Relaxed structures: P63/mmc Ti(10-10) on R-3m CuRhO2(01-12)

4 cells of Ti(10-10) on 3 of CuRhO2(01-12), with [1-210] along [01-1-1]; the film is strained by +1.7% and −0.6% in the plane and −0.7% along its normal. The learned potential PET-MAD placed the film on the substrate, for up to three pairs of terminations. DFT then relaxed up to 6 Å on each side of the interface, with the rest of the substrate held and the rest of the film rigid, and the same atoms of each slab alone.

The interface (Cu27O54Rh27Ti40), relaxed in r2SCAN+rVV10:
148
Lattice="0 5.9614 0 -9.2158 0 0 0 0 48" pbc="T T F"
O -6.148 1.341 7.397
O -3.076 1.341 7.397
O -0.004 1.341 7.397
Rh -7.684 2.519 7.87
Rh -4.612 2.519 7.87
Rh -1.54 2.519 7.87
Cu -6.148 5.627 8.057
Cu -3.076 5.627 8.057
Cu -0.004 5.627 8.057
O -6.148 3.828 8.39
O -3.076 3.828 8.39
O -0.004 3.828 8.39
O -7.679 2.162 9.832
O -4.607 2.162 9.832
O -1.535 2.162 9.832
Cu -7.677 0.379 10.294
Cu -4.605 0.379 10.294
Cu -1.533 0.379 10.294
Rh -6.145 3.388 10.386
Rh -3.073 3.388 10.386
Rh -0.001 3.388 10.386
O -7.681 4.618 10.931
O -4.609 4.618 10.931
O -1.537 4.618 10.931
O -6.144 2.958 12.394
O -3.072 2.958 12.394
O 0 2.958 12.394
Cu -6.144 1.212 12.938
Cu -3.072 1.212 12.938
Cu 0 1.212 12.938
Rh -7.68 4.193 12.938
Rh -4.608 4.193 12.938
Rh -1.536 4.193 12.938
O -6.144 5.429 13.482
O -3.072 5.429 13.482
O 0 5.429 13.482
O -7.68 3.749 14.934
O -4.608 3.749 14.934
O -1.536 3.749 14.934
Cu -7.68 2.004 15.478
Cu -4.608 2.004 15.478
Cu -1.536 2.004 15.478
Rh -6.144 4.985 15.478
Rh -3.072 4.985 15.478
Rh 0 4.985 15.478
O -7.68 0.259 16.022
O -4.608 0.259 16.022
O -1.536 0.259 16.022
O -6.144 4.541 17.474
O -3.072 4.541 17.474
O 0 4.541 17.474
Cu -6.144 2.796 18.017
Cu -3.072 2.796 18.017
Cu 0 2.796 18.017
Rh -7.68 5.776 18.017
Rh -4.608 5.776 18.017
Rh -1.536 5.776 18.017
O -6.144 1.05 18.561
O -3.072 1.05 18.561
O 0 1.05 18.561
O -7.68 5.332 20.014
O -4.608 5.332 20.014
O -1.536 5.332 20.014
Rh -6.144 0.606 20.557
Rh -3.072 0.606 20.557
Rh 0 0.606 20.557
Cu -7.68 3.587 20.557
Cu -4.608 3.587 20.557
Cu -1.536 3.587 20.557
O -7.68 1.841 21.101
O -4.608 1.841 21.101
O -1.536 1.841 21.101
O -6.144 0.163 22.553
O -3.072 0.163 22.553
O 0 0.163 22.553
Rh -7.68 1.398 23.097
Rh -4.608 1.398 23.097
Rh -1.536 1.398 23.097
Cu -6.144 4.378 23.097
Cu -3.072 4.378 23.097
Cu 0 4.378 23.097
O -6.144 2.633 23.641
O -3.072 2.633 23.641
O 0 2.633 23.641
O -4.63 0.926 25.071
O -1.539 0.907 25.09
O -7.668 0.964 25.056
Cu -7.648 5.153 25.432
Cu -4.657 5.1 25.479
Rh -9.192 2.177 25.612
Rh -6.151 2.216 25.64
Cu -1.526 5.099 25.568
Rh -3.099 2.16 25.654
O -7.693 3.433 25.975
O -4.601 3.409 26.115
O -1.552 3.37 26.134
Cu -3.245 5.537 27.472
Cu -6.1 5.823 27.457
O -3.259 1.433 27.562
O -9.004 1.657 27.593
O -6.234 1.788 27.655
Cu -0.731 5.951 27.822
Rh -8.094 4.353 27.98
Rh -1.106 2.926 28.352
Rh -5.546 3.421 28.631
O -2.838 4.071 28.643
Ti -7.675 2.099 28.935
Ti -3.33 2.309 29.202
O -5.168 5.259 29.748
O -1.287 5.75 29.736
Ti -7.234 5.212 29.859
Ti -3.128 5.327 30.154
Ti -0.534 4.116 30.422
Ti -5.332 1.035 30.823
Ti -0.905 1.279 30.788
Ti -5.277 3.808 31.117
Ti -7.679 1.052 32.086
Ti -3.137 1.058 32.438
Ti -2.948 3.835 32.442
Ti -7.71 3.886 32.395
Ti -0.77 5.544 33.202
Ti -0.725 2.429 33.294
Ti -5.417 5.436 33.263
Ti -5.436 2.411 33.38
Ti -7.687 2.457 34.992
Ti -3.079 2.457 34.992
Ti -7.687 5.438 34.992
Ti -3.079 5.438 34.992
Ti -5.381 0.972 35.792
Ti -0.774 0.972 35.792
Ti -5.381 3.953 35.792
Ti -0.774 3.953 35.792
Ti -7.695 0.96 37.508
Ti -3.087 0.96 37.508
Ti -7.695 3.94 37.508
Ti -3.087 3.94 37.508
Ti -5.39 2.456 38.277
Ti -0.782 2.456 38.277
Ti -5.39 5.437 38.277
Ti -0.782 5.437 38.277
Ti -7.693 2.437 39.892
Ti -3.085 2.437 39.892
Ti -7.693 5.418 39.892
Ti -3.085 5.418 39.892
Ti -5.391 0.955 40.658
Ti -0.784 0.955 40.658
Ti -5.391 3.936 40.658
Ti -0.784 3.936 40.658

The strained slab of P63/mmc Ti(10-10) alone (Ti40), relaxed in r2SCAN+rVV10:
40
Lattice="0 5.9614 0 -9.2158 0 0 0 0 24" pbc="T T F"
Ti -3.1 2.26 6.655
Ti -7.707 2.598 6.656
Ti -7.708 5.24 6.657
Ti -3.099 5.578 6.654
Ti -5.438 0.938 7.421
Ti -0.761 0.939 7.421
Ti -5.37 3.919 7.419
Ti -0.829 3.919 7.419
Ti -7.707 0.937 9.11
Ti -3.099 0.936 9.117
Ti -7.707 3.917 9.117
Ti -3.099 3.918 9.103
Ti -5.402 2.429 9.867
Ti -0.796 2.429 9.867
Ti -5.403 5.409 9.867
Ti -0.795 5.409 9.867
Ti -7.707 2.427 11.597
Ti -3.099 2.427 11.597
Ti -7.707 5.408 11.597
Ti -3.099 5.408 11.597
Ti -5.401 0.942 12.396
Ti -0.793 0.942 12.396
Ti -5.401 3.923 12.396
Ti -0.793 3.923 12.396
Ti -7.715 0.929 14.112
Ti -3.107 0.929 14.112
Ti -7.715 3.91 14.112
Ti -3.107 3.91 14.112
Ti -5.41 2.426 14.881
Ti -0.802 2.426 14.881
Ti -5.41 5.407 14.881
Ti -0.802 5.407 14.881
Ti -7.713 2.407 16.497
Ti -3.105 2.407 16.497
Ti -7.713 5.388 16.497
Ti -3.105 5.388 16.497
Ti -5.411 0.925 17.263
Ti -0.803 0.925 17.263
Ti -5.411 3.906 17.263
Ti -0.803 3.906 17.263
